Relaxed point defects in MgSnCu2Te4 (I-42m)

Each is one defect in a periodic cell, named by the atoms that it adds and removes. Nearby atoms may have rearranged, and its site needn't be the most stable one. Unless it was free, the lattice is the bulk crystal's, which may come from another functional.

One interstitial H atom (Cu8HMg4Sn4Te16), relaxed in r2SCAN+rVV10 with the lattice free:
33
Lattice="6.1228 6.1228 -0.0285 6.2186 -6.2185 0 -18.4836 0.1719 -12.3377" pbc="T T T"
Sn -9.12 -2.942 -12.308
Mg -6.118 0.06 -12.311
Te -10.778 1.618 -10.676
Te -10.679 -4.501 -10.588
Te -13.779 -1.382 -10.627
Te -7.614 -1.436 -10.508
Cu -5.991 -3.022 -9.263
Cu -2.966 0.088 -9.293
Cu -9.2 0.187 -9.263
Cu -6.09 3.212 -9.293
Te -4.436 -1.497 -7.92
Te -1.451 1.613 -7.905
Te -7.675 1.742 -7.92
Te -4.565 4.727 -7.905
H -7.648 -1.47 -7.288
Sn -6.525 -0.347 -6.432
Sn 0.035 -0.005 -6.198
Mg -3.007 -3.048 -6.132
Mg -2.968 3.21 -6.138
Te -4.695 1.484 -4.666
Te -1.472 -1.512 -4.399
Te 1.568 1.527 -4.434
Te -1.565 4.613 -4.155
Cu 0.122 -3.19 -3.212
Cu -3.15 0.082 -3.212
Cu 3.037 -0.02 -2.99
Cu 0.021 2.997 -2.99
Te 7.804 -1.621 -1.755
Te 4.638 1.545 -1.755
Te 4.652 -4.752 -1.699
Te 1.507 -1.607 -1.699
Mg 6.196 -0.063 -0.106
Sn 3.142 -3.117 -0.003
